Relaxed point defects in Sr7SnN6 (Pbcn)

Each is one defect in a periodic cell, named by the atoms that it adds and removes. Nearby atoms may have rearranged, and its site needn't be the most stable one. Unless it was free, the lattice is the bulk crystal's, which may come from another functional.

Sr in place of one N atom (N47Sn8Sr57, charge +1), relaxed in r2SCAN:
112
Lattice="0 -13.2858 0 11.7575 -6.6429 0 0 0 14.0957" pbc="T T T"
N 7.906 -17.264 0.004
N 9.8 -13.92 0.003
N 7.82 -10.563 0.063
Sr 5.487 -11.466 0.244
Sr 5.497 -4.843 0.248
Sr 0.401 -8.14 0.355
Sr 0.423 -1.719 0.473
Sr 3.422 -13.964 1.517
Sr 2.441 -10.598 1.637
Sr 3.436 -7.315 1.574
Sr 2.481 -4.046 1.55
Sr 8.992 -8.91 1.715
Sr 9.075 -15.56 1.819
Sr 8.69 -12.259 1.759
Sr 8.599 -5.61 1.758
N 6.596 -7.425 1.926
N 6.634 -14.134 1.951
N 11.086 -10.826 1.962
N 11.136 -17.309 2.082
N 4.367 -11.634 2.732
N 4.303 -4.992 2.814
N 1.623 -1.758 2.795
N 1.612 -8.296 2.883
Sr 11.749 -19.621 3.201
Sn 5.936 -12.857 3.417
Sr 5.848 -16.188 3.469
Sr 5.924 -9.56 3.451
Sn 5.876 -6.199 3.477
Sn 0.011 -2.938 3.48
Sr 0.03 -6.273 3.559
Sn 0.076 -9.533 3.747
N 10.177 -8.288 4.03
N 10.168 -14.812 4.115
N 7.442 -11.579 4.118
N 7.434 -4.93 4.098
N 5.219 -14.024 5.023
Sr 3.364 -12.257 5.081
N 5.253 -7.374 5.071
Sr 2.93 -8.666 5.188
Sr 3.066 -5.433 5.203
N 0.638 -3.983 5.157
Sr 2.714 -2.138 5.237
Sr 9.224 -17.173 5.327
Sr 9.312 -10.64 5.348
Sr 8.287 -13.915 5.371
Sr 8.373 -7.263 5.372
Sr 11.332 -8.256 6.48
Sr 0.643 -11.534 6.67
Sr 6.317 -11.416 6.684
Sr 6.244 -4.823 6.685
Sr 11.256 -14.653 6.776
N 3.878 -10.51 6.799
N 1.903 -7.145 6.888
N 3.937 -3.845 6.896
N 7.834 -15.96 7.082
N 1.852 -13.796 7.078
N 9.759 -12.574 7.082
N 7.875 -9.253 7.056
N 10.137 -5.949 7.101
Sr 5.499 -15.027 7.313
Sr 5.53 -8.357 7.336
Sr 0.38 -5.035 7.39
Sr 3.507 -12.494 8.607
Sr 2.418 -9.213 8.586
Sr 3.413 -5.927 8.618
Sr 9.086 -17.56 8.743
Sr 2.479 -2.638 8.655
Sr 8.624 -14.25 8.841
Sr 8.975 -10.946 8.81
Sr 8.63 -7.649 8.863
N 6.556 -5.88 8.926
Sr 0.087 -13.281 9.009
N 6.459 -12.446 8.958
N 11.132 -9.094 9.027
N 11.002 -15.633 9.122
N 1.654 -11.436 9.792
N 4.343 -14.983 9.88
N 4.269 -8.284 9.855
N 1.572 -4.956 9.903
Sn 5.875 -13.706 10.531
Sn -0.001 -10.362 10.524
Sn 5.859 -7.08 10.505
Sr 5.913 -3.707 10.522
Sr 5.799 -10.36 10.566
Sn 11.737 -10.389 10.566
Sr 11.739 -13.659 10.669
N 10.229 -18.401 11.009
N 10.125 -11.66 11.1
N 7.411 -8.361 11.132
N 7.458 -14.923 11.18
Sr 11.605 -7.096 11.968
N 5.153 -12.515 12.096
N 5.259 -5.887 12.102
Sr 3.23 -14.364 12.233
N 0.548 -9.317 12.248
Sr 2.687 -11.024 12.254
Sr 3.122 -7.704 12.258
Sr 2.751 -4.383 12.257
Sr 9.354 -15.884 12.396
Sr 8.321 -12.634 12.433
Sr 9.208 -9.405 12.41
Sr 8.295 -5.928 12.365
N 0.536 -2.866 12.375
Sr 11.374 -11.729 13.738
Sr 6.256 -8.391 13.726
Sr 6.382 -15.094 13.774
N 1.683 -12.821 13.794
Sr 11.266 -18.134 13.929
N 1.958 -6.072 13.946
N 3.929 -9.371 13.959
N 9.935 -7.242 13.963
N 4 -2.707 13.977

Sr in place of one N atom (N47Sn8Sr57, charge +3), relaxed in r2SCAN:
112
Lattice="0 -13.2858 0 11.7575 -6.6429 0 0 0 14.0957" pbc="T T T"
N 7.923 -17.238 0.038
N 9.812 -13.918 0.033
N 7.831 -10.555 0.047
Sr 5.501 -11.467 0.239
Sr 0.425 -8.116 0.296
Sr 5.512 -4.835 0.266
Sr 0.439 -1.702 0.491
Sr 3.43 -13.951 1.515
Sr 2.461 -10.6 1.564
Sr 3.445 -7.316 1.568
Sr 2.475 -4.032 1.561
Sr 8.674 -12.232 1.744
Sr 8.995 -8.886 1.696
Sr 9.065 -15.558 1.827
Sr 8.615 -5.596 1.792
N 11.122 -10.749 1.922
N 6.583 -7.408 1.914
N 6.628 -14.126 1.986
N 11.075 -17.434 2.16
N 4.319 -11.634 2.749
N 4.284 -4.985 2.833
N 1.607 -8.338 2.857
N 1.598 -1.633 2.864
Sr 11.727 -19.62 3.402
Sn 5.906 -12.846 3.445
Sr 5.909 -9.555 3.426
Sr 5.832 -16.184 3.493
Sr 0.043 -6.293 3.506
Sn 5.867 -6.193 3.475
Sn 0.008 -2.91 3.481
Sn 0.106 -9.596 3.703
N 10.167 -8.256 4.036
N 7.435 -11.576 4.111
N 7.417 -4.922 4.113
N 10.261 -14.909 4.206
N 5.177 -13.982 5.062
Sr 3.282 -12.25 5.1
N 5.278 -7.394 5.065
N 0.647 -3.998 5.118
Sr 2.964 -8.672 5.178
Sr 3.056 -5.445 5.208
Sr 2.73 -2.158 5.248
Sr 9.303 -10.644 5.344
Sr 9.208 -17.193 5.352
Sr 8.31 -13.928 5.361
Sr 8.306 -7.284 5.372
Sr 11.28 -8.259 6.47
Sr 6.308 -11.424 6.671
Sr 6.219 -4.818 6.683
Sr 11.282 -14.625 6.752
N 3.857 -10.526 6.797
N 1.741 -13.668 6.9
Sr 0.587 -11.392 6.931
N 1.936 -7.179 6.881
N 3.913 -3.84 6.902
N 7.819 -15.944 7.075
N 9.768 -12.579 7.07
N 7.873 -9.253 7.062
N 10.117 -5.945 7.122
Sr 5.512 -15.012 7.329
Sr 5.52 -8.372 7.344
Sr 0.38 -5.006 7.377
Sr 3.508 -12.514 8.559
Sr 2.429 -9.213 8.612
Sr 3.426 -5.96 8.614
Sr 2.478 -2.69 8.653
Sr 9.061 -17.539 8.755
Sr 8.608 -14.231 8.816
Sr 9.005 -10.921 8.795
Sr 8.581 -7.61 8.848
N 6.437 -12.479 8.933
N 11.244 -9.225 8.896
N 6.52 -5.899 8.911
N 11.101 -15.747 8.997
Sr 0.058 -0.113 9.008
N 1.627 -11.528 9.772
N 4.309 -14.976 9.877
N 4.286 -8.314 9.881
N 1.604 -4.995 9.924
Sn 5.867 -13.717 10.527
Sn -0.001 -10.403 10.511
Sn 5.866 -7.087 10.518
Sr 5.901 -3.717 10.512
Sr 11.747 -13.684 10.592
Sr 5.841 -10.371 10.569
Sn 0.007 -3.769 10.553
N 10.203 -18.393 11.019
N 10.143 -11.659 11.096
N 7.442 -8.348 11.126
N 7.461 -14.944 11.15
Sr 11.642 -7.02 12.015
N 5.189 -12.533 12.111
N 5.281 -5.888 12.117
Sr 3.222 -14.367 12.24
Sr 2.705 -11.021 12.226
N 0.568 -9.286 12.184
Sr 3.13 -7.693 12.251
Sr 2.765 -4.385 12.273
N 0.558 -2.802 12.318
Sr 9.341 -15.895 12.405
Sr 8.333 -12.638 12.423
Sr 9.238 -9.387 12.408
Sr 8.292 -5.924 12.397
Sr 11.374 -11.708 13.721
Sr 6.254 -8.383 13.716
Sr 6.37 -15.074 13.782
N 1.695 -12.787 13.782
N 3.934 -9.371 13.949
Sr 11.257 -18.124 13.974
N 9.967 -7.211 14.002
N 1.955 -6.055 13.972
N 3.991 -2.696 13.999

Sr in place of one N atom (N47Sn8Sr57, charge +5), loosely relaxed in r2SCAN:
112
Lattice="0 -13.2858 0 11.7575 -6.6429 0 0 0 14.0957" pbc="T T T"
N 9.898 -13.889 0.085
N 1.97 -12.581 0.05
N 7.685 -17.148 0.187
N 7.691 -10.588 0.23
Sr 0.509 -8.209 0.326
Sr 0.587 -1.574 0.285
Sr 5.443 -11.591 0.358
Sr 5.33 -4.852 0.383
Sr 3.473 -13.953 1.698
Sr 3.423 -7.294 1.651
Sr 2.407 -3.996 1.672
Sr 8.991 -15.492 1.843
Sr 8.636 -12.208 1.848
Sr 2.486 -10.617 1.808
Sr 9.061 -8.829 1.754
N 10.991 -17.269 1.915
N 6.503 -14.007 1.919
N 11.135 -10.687 1.894
N 6.587 -7.317 1.876
Sr 8.609 -5.516 1.852
N 1.522 -8.189 2.866
N 4.29 -4.948 2.888
N 1.599 -1.617 2.928
N 4.404 -11.531 2.959
Sr 0.006 -12.853 3.311
Sr 6.005 -9.549 3.44
Sr 5.846 -16.194 3.497
Sn 11.755 -16.136 3.488
Sr 11.733 -12.844 3.538
Sn 5.875 -6.188 3.494
Sn 0 -2.853 3.487
Sn 5.925 -12.849 3.554
N 10.157 -8.25 4.066
N 7.536 -11.675 4.218
N 7.435 -4.936 4.171
N 10.22 -14.944 4.272
N 0.92 -10.88 4.744
N 5.219 -7.466 5.001
N 5.175 -14.091 5.074
N 0.607 -4.037 5.101
Sr 3.176 -12.216 5.185
Sr 2.821 -8.892 5.17
Sr 3.132 -5.591 5.243
Sr 2.758 -2.241 5.305
Sr 9.283 -17.264 5.389
Sr 9.37 -10.662 5.43
Sr 8.315 -7.307 5.358
Sr 8.352 -13.959 5.483
Sr 11.322 -8.224 6.489
Sr 11.356 -14.749 6.736
Sr 6.344 -11.449 6.669
Sr 6.29 -4.863 6.707
N 3.968 -3.939 6.948
Sr 0.438 -11.592 7.008
N 3.913 -10.576 7.003
N 2.011 -7.258 6.998
N 7.828 -9.359 7.083
N 9.943 -6.093 7.102
N 7.89 -16.013 7.194
N 9.88 -12.713 7.243
Sr 5.553 -15.082 7.328
N 1.878 -13.835 7.301
Sr 5.468 -8.41 7.304
Sr 0.448 -5.03 7.379
Sr 3.749 -12.533 8.582
Sr 2.448 -9.152 8.613
N 11.528 -16.335 8.723
Sr 8.625 -7.706 8.724
Sr 3.492 -5.963 8.691
Sr 2.645 -2.788 8.695
Sr 9.054 -17.71 8.774
Sr 9.047 -10.977 8.841
N 11.134 -9.323 8.791
Sr 8.533 -14.26 8.875
N 6.466 -12.612 8.903
N 6.607 -5.879 8.959
Sr 0.543 -0.602 9.37
N 4.387 -8.306 9.933
N 4.362 -14.998 9.988
N 1.592 -4.979 9.987
Sr 5.93 -10.331 10.46
Sn 5.978 -7.07 10.546
Sn 0.016 -3.669 10.541
Sr 5.981 -3.693 10.499
Sn 11.669 -17.008 10.623
Sn 5.876 -13.695 10.612
Sr 0.058 -6.882 10.611
N 7.617 -8.265 11.224
N 10.087 -18.115 11.313
N 7.484 -14.87 11.308
N 10.222 -11.567 11.274
Sr 10.419 -7.265 11.687
N 0.728 -2.145 11.783
N 5.074 -12.321 11.971
N 0.785 -9.17 12.01
N 5.337 -5.825 12.122
Sr 3.066 -14.241 12.27
Sr 3.196 -7.587 12.259
Sr 2.811 -4.292 12.273
Sr 8.359 -12.699 12.525
Sr 2.87 -10.882 12.488
Sr 9.274 -15.899 12.631
Sr 9.066 -9.615 12.636
Sr 7.988 -5.734 12.658
Sr 6.193 -15.108 13.821
Sr 11.402 -11.813 13.819
Sr 6.2 -8.444 13.819
Sr 11.424 -18.288 13.866
N 9.958 -7.216 14.042
N 2 -5.996 13.958
N 3.787 -2.637 14.039
N 3.86 -9.309 14.083

Sr in place of one N atom (N47Sn8Sr57, charge +2, atomic moments summing to 0.3 μB), relaxed in r2SCAN:
112
Lattice="0 -13.2858 0 11.7575 -6.6429 0 0 0 14.0957" pbc="T T T"
N 7.906 -17.258 0.013
N 9.805 -13.916 0
N 7.823 -10.557 0.062
Sr 5.492 -11.466 0.25
Sr 0.405 -8.137 0.344
Sr 5.498 -4.843 0.25
Sr 0.433 -1.721 0.472
Sr 3.437 -13.966 1.512
Sr 2.442 -10.597 1.628
Sr 3.437 -7.317 1.577
Sr 2.482 -4.039 1.555
Sr 8.995 -8.903 1.709
Sr 9.074 -15.552 1.809
Sr 8.692 -12.252 1.754
Sr 8.608 -5.604 1.761
N 6.627 -14.121 1.942
N 6.597 -7.419 1.924
N 11.097 -10.796 1.953
N 11.134 -17.322 2.076
N 4.357 -11.634 2.741
N 4.302 -4.986 2.82
N 1.622 -1.723 2.809
N 1.608 -8.302 2.891
Sr 11.749 -19.617 3.211
Sn 5.937 -12.852 3.42
Sr 5.915 -9.556 3.441
Sr 5.848 -16.182 3.467
Sn 5.879 -6.195 3.477
Sn 0.014 -2.922 3.482
Sr 0.025 -6.276 3.551
Sn 0.071 -9.548 3.735
N 10.186 -8.262 4.035
N 10.179 -14.832 4.129
N 7.443 -11.571 4.114
N 7.436 -4.925 4.1
N 5.227 -14.024 5.025
Sr 3.352 -12.274 5.087
N 5.253 -7.376 5.068
Sr 2.933 -8.679 5.186
Sr 3.07 -5.449 5.204
N 0.639 -3.974 5.153
Sr 2.731 -2.163 5.243
Sr 9.211 -17.165 5.341
Sr 9.313 -10.64 5.347
Sr 8.292 -13.905 5.376
Sr 8.368 -7.256 5.379
Sr 11.324 -8.276 6.486
Sr 0.652 -11.516 6.693
Sr 6.314 -11.415 6.682
Sr 6.235 -4.827 6.686
Sr 11.262 -14.657 6.778
N 3.868 -10.522 6.799
N 1.906 -7.162 6.885
N 3.931 -3.853 6.902
N 1.831 -13.788 7.036
N 7.826 -15.954 7.087
N 9.766 -12.577 7.085
N 7.876 -9.254 7.057
N 10.147 -5.945 7.098
Sr 5.503 -15.019 7.319
Sr 5.529 -8.356 7.337
Sr 0.385 -5.04 7.385
Sr 3.504 -12.505 8.595
Sr 2.415 -9.221 8.596
Sr 3.412 -5.943 8.619
Sr 2.47 -2.646 8.647
Sr 9.081 -17.558 8.739
Sr 8.619 -14.25 8.841
Sr 8.976 -10.944 8.809
Sr 8.623 -7.648 8.864
N 6.55 -5.886 8.923
Sr 0.067 -13.296 9
N 6.449 -12.453 8.954
N 11.153 -9.104 9.021
N 11.022 -15.657 9.107
N 1.65 -11.465 9.8
N 4.32 -14.974 9.884
N 4.271 -8.296 9.863
N 1.574 -4.965 9.902
Sn 11.756 -17.02 10.527
Sn 5.865 -13.706 10.533
Sn 5.86 -7.083 10.507
Sr 5.903 -3.708 10.511
Sr 5.812 -10.362 10.572
Sn 11.741 -10.398 10.564
Sr 11.748 -13.666 10.663
N 10.22 -18.407 11.003
N 10.128 -11.665 11.099
N 7.418 -8.355 11.133
N 7.45 -14.929 11.17
Sr 11.609 -7.079 11.981
N 5.156 -12.517 12.104
N 5.26 -5.883 12.099
Sr 3.221 -14.364 12.239
N 0.544 -9.321 12.244
Sr 2.692 -11.024 12.259
Sr 3.121 -7.698 12.26
Sr 2.753 -4.385 12.26
Sr 9.344 -15.884 12.397
Sr 8.318 -12.631 12.432
Sr 9.214 -9.402 12.41
Sr 8.288 -5.922 12.372
N 0.546 -2.849 12.356
Sr 11.376 -11.722 13.733
Sr 6.255 -8.389 13.726
Sr 6.375 -15.09 13.766
N 1.686 -12.817 13.8
Sr 11.267 -18.121 13.921
N 3.929 -9.367 13.96
N 9.945 -7.232 13.978
N 1.957 -6.068 13.957
N 3.994 -2.707 13.979

Sr in place of one N atom (N47Sn8Sr57, charge +4, atomic moments summing to 0.6 μB), loosely relaxed in r2SCAN:
112
Lattice="0 -13.2858 0 11.7575 -6.6429 0 0 0 14.0957" pbc="T T T"
N 9.806 -13.926 0.039
N 7.846 -10.558 0.043
N 7.945 -17.231 0.063
Sr 5.516 -11.457 0.234
Sr 0.424 -8.094 0.269
Sr 5.522 -4.818 0.274
Sr 0.441 -1.699 0.493
Sr 3.435 -13.958 1.516
Sr 2.483 -10.616 1.536
Sr 3.472 -7.323 1.554
Sr 2.477 -4.034 1.56
Sr 8.683 -12.218 1.738
Sr 8.998 -8.885 1.69
Sr 8.985 -15.535 1.811
Sr 8.609 -5.615 1.814
N 11.129 -10.759 1.929
N 6.578 -7.404 1.916
N 6.634 -14.14 1.987
N 11.04 -17.479 2.223
N 4.324 -11.639 2.74
N 1.607 -8.348 2.843
N 4.278 -4.994 2.834
N 1.597 -1.636 2.868
Sr 11.741 -19.662 3.444
Sn 5.917 -12.847 3.436
Sr 5.917 -9.559 3.425
Sr 5.815 -16.188 3.502
Sr 0.046 -6.233 3.522
Sn 5.864 -6.193 3.481
Sn 0.007 -2.913 3.483
Sn 0.061 -9.519 3.615
N 10.168 -8.261 4.039
N 7.445 -11.578 4.102
N 7.409 -4.92 4.118
N 10.255 -14.912 4.211
N 5.2 -13.977 5.067
Sr 3.297 -12.279 5.093
N 5.281 -7.398 5.068
N 0.646 -4.017 5.106
Sr 2.995 -8.673 5.183
Sr 3.068 -5.45 5.213
Sr 2.717 -2.166 5.257
Sr 9.193 -17.205 5.353
Sr 8.286 -13.923 5.379
Sr 9.298 -10.641 5.352
Sr 8.294 -7.292 5.365
Sr 11.288 -8.266 6.48
Sr 6.301 -11.407 6.672
Sr 6.214 -4.813 6.687
Sr 11.269 -14.604 6.775
N 3.839 -10.526 6.783
N 1.736 -13.651 6.878
Sr 0.608 -11.382 6.943
N 1.931 -7.191 6.87
N 3.906 -3.843 6.903
N 7.825 -15.941 7.068
N 9.767 -12.58 7.07
N 7.878 -9.244 7.064
N 10.137 -5.935 7.098
Sr 5.506 -15.015 7.336
Sr 5.527 -8.371 7.354
Sr 0.379 -4.995 7.378
Sr 3.506 -12.519 8.554
Sr 2.434 -9.212 8.613
Sr 3.427 -5.965 8.617
Sr 9.074 -17.543 8.746
Sr 2.474 -2.686 8.654
Sr 8.599 -14.231 8.824
Sr 9.008 -10.917 8.794
N 6.426 -12.482 8.924
N 11.258 -9.234 8.892
Sr 8.58 -7.604 8.855
N 6.509 -5.906 8.904
N 11.097 -15.741 8.998
Sr 0.054 -0.118 9.005
N 1.618 -11.526 9.76
N 4.3 -14.974 9.882
N 4.29 -8.32 9.89
N 1.611 -4.994 9.929
Sn 11.752 -17.046 10.507
Sn 5.862 -13.717 10.523
Sn 5.871 -7.087 10.521
Sr 5.876 -3.723 10.506
Sr 5.845 -10.376 10.574
Sr 0.001 -7.041 10.593
Sn 0.008 -3.771 10.553
N 10.205 -18.395 11.023
N 7.45 -14.957 11.145
N 10.148 -11.667 11.087
N 7.447 -8.347 11.126
Sr 11.642 -7.022 12.02
N 5.201 -12.544 12.121
N 5.303 -5.89 12.131
Sr 3.224 -14.354 12.24
Sr 2.706 -11.017 12.215
N 0.564 -9.29 12.181
Sr 3.138 -7.689 12.245
Sr 2.768 -4.379 12.274
N 0.543 -2.81 12.326
Sr 9.341 -15.895 12.399
Sr 8.339 -12.646 12.415
Sr 9.241 -9.391 12.404
Sr 8.295 -5.931 12.402
Sr 11.38 -11.7 13.716
Sr 6.263 -8.38 13.716
Sr 6.351 -15.058 13.762
N 1.688 -12.771 13.787
N 3.938 -9.371 13.945
Sr 11.25 -18.129 13.988
N 9.975 -7.199 14.009
N 1.966 -6.058 13.983
N 3.986 -2.692 13.997

Sr in place of one Sn atom (N48Sn7Sr57, charge -2), loosely relaxed in r2SCAN:
112
Lattice="0 -13.2858 0 11.7575 -6.6429 0 0 0 14.0957" pbc="T T T"
N 7.745 -17.216 0.034
N 9.762 -7.348 0.003
N 9.848 -13.911 0.078
N 7.84 -10.623 0.098
Sr 5.491 -11.547 0.333
Sr 0.479 -8.109 0.282
Sr 5.443 -4.836 0.272
Sr 0.398 -1.533 0.31
Sr 3.547 -7.238 1.52
Sr 3.43 -13.956 1.63
Sr 2.425 -4.026 1.606
Sr 2.483 -10.571 1.672
Sr 9.028 -15.602 1.796
Sr 8.998 -8.963 1.794
Sr 8.655 -5.604 1.761
N 10.843 -17.665 1.882
N 6.454 -13.95 1.864
Sr 8.649 -12.326 1.873
N 11.113 -10.738 1.948
N 6.522 -7.49 2.022
N 4.295 -11.57 2.904
N 1.849 -8.025 2.933
N 4.349 -4.918 2.853
N 1.587 -1.69 2.862
Sr 5.924 -16.17 3.451
Sr 0.003 -12.886 3.516
Sn 5.858 -12.818 3.519
Sr 0.002 -9.518 3.524
Sr 0.004 -6.24 3.525
Sn 5.899 -6.174 3.528
Sn -0.001 -2.891 3.524
Sr 5.836 -9.527 3.598
N 9.914 -14.665 4.118
N 7.464 -4.927 4.143
N 7.408 -11.562 4.196
N 10.172 -8.328 4.185
N 5.239 -14.131 5.027
N 0.644 -4.091 5.103
N 0.911 -11.036 5.156
Sr 2.731 -8.959 5.249
N 5.306 -7.309 5.182
Sr 3.109 -5.684 5.179
Sr 3.103 -12.249 5.283
Sr 2.761 -2.321 5.255
Sr 9.273 -17.212 5.38
Sr 9.331 -10.667 5.438
Sr 8.327 -7.312 5.421
Sr 8.209 -13.882 5.527
Sr 11.366 -8.177 6.738
Sr 6.268 -4.9 6.714
Sr 11.276 -14.746 6.766
Sr 6.312 -11.478 6.775
N 2.001 -13.991 7.045
N 4.009 -10.574 7.013
N 1.908 -7.268 6.968
N 3.917 -3.979 6.952
N 7.826 -9.35 7.132
N 9.783 -6.042 7.123
N 7.798 -16.007 7.185
N 9.843 -12.635 7.246
Sr 5.437 -15.111 7.333
Sr 0.395 -11.793 7.366
Sr 5.473 -8.419 7.379
Sr 0.442 -5.085 7.368
Sr 2.428 -9.303 8.636
Sr 3.422 -5.97 8.633
Sr 3.446 -12.61 8.69
Sr 2.462 -2.652 8.687
Sr 9.001 -17.658 8.817
Sr 8.636 -7.689 8.835
Sr 8.63 -14.332 8.89
Sr 8.99 -10.988 8.887
N 11.081 -15.812 9.022
N 6.56 -12.496 9.043
N 11.057 -9.159 9.035
N 6.559 -5.871 9.015
N 4.336 -14.988 9.934
N 1.585 -11.641 9.945
N 4.281 -8.308 9.905
N 1.564 -4.993 9.906
Sn 5.892 -13.731 10.583
Sr 11.751 -13.674 10.572
Sn 0.001 -10.398 10.571
Sr 5.838 -10.374 10.581
Sn 5.868 -7.087 10.56
Sr 11.754 -7.039 10.566
Sn 0.002 -3.745 10.573
Sr 5.914 -3.732 10.563
N 10.172 -18.283 11.196
N 7.477 -14.954 11.238
N 10.192 -11.629 11.239
N 7.42 -8.347 11.212
N 5.201 -12.513 12.128
N 0.677 -9.168 12.119
N 5.193 -5.852 12.099
N 0.703 -2.507 12.103
Sr 3.124 -14.33 12.31
Sr 2.759 -11.015 12.324
Sr 3.133 -7.693 12.257
Sr 2.764 -4.346 12.258
Sr 9.332 -15.945 12.51
Sr 8.336 -12.613 12.506
Sr 9.294 -9.295 12.459
Sr 8.314 -5.97 12.451
Sr 11.365 -18.432 13.772
Sr 6.284 -15.063 13.765
Sr 11.313 -11.73 13.777
Sr 6.318 -8.47 13.811
N 1.911 -5.995 13.896
N 1.977 -12.681 14.024
N 3.958 -9.369 13.96
N 3.931 -2.708 14.009

Sr in place of one Sn atom (N48Sn7Sr57, charge -1, atomic moments summing to 0.7 μB), loosely relaxed in r2SCAN:
112
Lattice="0 -13.2858 0 11.7575 -6.6429 0 0 0 14.0957" pbc="T T T"
N 7.773 -17.209 0.049
N 9.774 -7.336 0.02
N 9.845 -13.919 0.065
N 7.835 -10.614 0.09
Sr 5.491 -11.542 0.323
Sr 0.471 -8.113 0.292
Sr 5.462 -4.839 0.28
Sr 0.397 -1.549 0.299
Sr 3.519 -7.253 1.541
Sr 3.434 -13.955 1.617
Sr 2.431 -4.012 1.595
Sr 2.485 -10.586 1.658
Sr 9.021 -15.608 1.771
Sr 8.99 -8.963 1.798
Sr 8.652 -5.612 1.79
N 6.473 -13.981 1.879
Sr 8.653 -12.328 1.857
N 11.116 -10.735 1.943
N 10.863 -17.639 1.96
N 6.523 -7.485 2.018
N 4.305 -11.578 2.898
N 1.783 -8.065 2.944
N 4.335 -4.921 2.857
N 1.587 -1.677 2.857
Sr 5.905 -16.176 3.461
Sr 0.01 -12.919 3.496
Sn 5.877 -12.823 3.511
Sr 0.028 -6.21 3.499
Sn 5.882 -6.187 3.527
Sn 0.001 -2.888 3.516
Sr 11.73 -16.17 3.636
Sr 5.867 -9.539 3.578
N 9.956 -14.651 4.077
N 7.427 -11.574 4.195
N 10.18 -8.31 4.174
N 7.436 -4.937 4.168
N 5.249 -14.103 5.048
N 0.953 -10.988 5.142
N 0.645 -4.085 5.098
Sr 2.803 -8.912 5.249
N 5.27 -7.337 5.17
Sr 3.101 -5.659 5.183
Sr 2.754 -2.33 5.241
Sr 3.173 -12.285 5.266
Sr 9.217 -17.24 5.417
Sr 9.334 -10.661 5.433
Sr 8.314 -7.328 5.414
Sr 8.219 -13.906 5.497
Sr 11.353 -8.188 6.733
Sr 6.241 -4.902 6.719
Sr 11.29 -14.726 6.8
Sr 6.312 -11.475 6.767
N 1.974 -13.954 6.998
N 3.996 -10.574 6.994
N 1.918 -7.268 6.97
N 3.906 -3.966 6.958
N 7.839 -9.343 7.139
N 9.803 -6.013 7.106
N 7.796 -16.006 7.168
N 9.839 -12.646 7.219
Sr 5.439 -15.103 7.34
Sr 0.404 -11.788 7.388
Sr 5.492 -8.416 7.393
Sr 0.44 -5.073 7.368
Sr 2.432 -9.294 8.646
Sr 3.425 -5.964 8.647
Sr 3.447 -12.607 8.68
Sr 2.444 -2.641 8.682
Sr 8.992 -17.65 8.835
Sr 8.648 -7.677 8.841
Sr 8.617 -14.326 8.88
Sr 9 -10.995 8.882
N 11.081 -15.823 9.018
N 6.556 -12.494 9.033
N 11.07 -9.158 9.029
N 6.554 -5.872 9.005
N 4.323 -14.978 9.919
N 1.564 -11.656 9.924
N 4.291 -8.319 9.907
N 1.561 -4.996 9.904
Sn 11.754 -17.045 10.575
Sn 5.884 -13.728 10.576
Sr 11.752 -13.68 10.585
Sr 5.85 -10.376 10.594
Sn 11.756 -10.395 10.569
Sn 5.871 -7.086 10.56
Sr 11.741 -7.048 10.597
Sr 5.894 -3.735 10.568
N 10.167 -18.28 11.206
N 7.463 -14.963 11.217
N 10.189 -11.638 11.233
N 7.431 -8.342 11.204
N 5.202 -12.518 12.13
N 0.682 -9.178 12.122
N 5.201 -5.857 12.105
N 0.695 -2.523 12.107
Sr 3.122 -14.331 12.299
Sr 2.755 -11.013 12.318
Sr 3.141 -7.696 12.268
Sr 2.764 -4.354 12.256
Sr 9.321 -15.937 12.481
Sr 8.329 -12.615 12.499
Sr 9.298 -9.295 12.459
Sr 8.312 -5.972 12.464
Sr 11.347 -18.414 13.808
Sr 6.282 -15.064 13.757
Sr 11.32 -11.73 13.772
Sr 6.31 -8.454 13.807
N 1.916 -6 13.912
N 1.961 -12.677 14.022
N 3.957 -9.373 13.974
N 3.932 -2.708 13.999
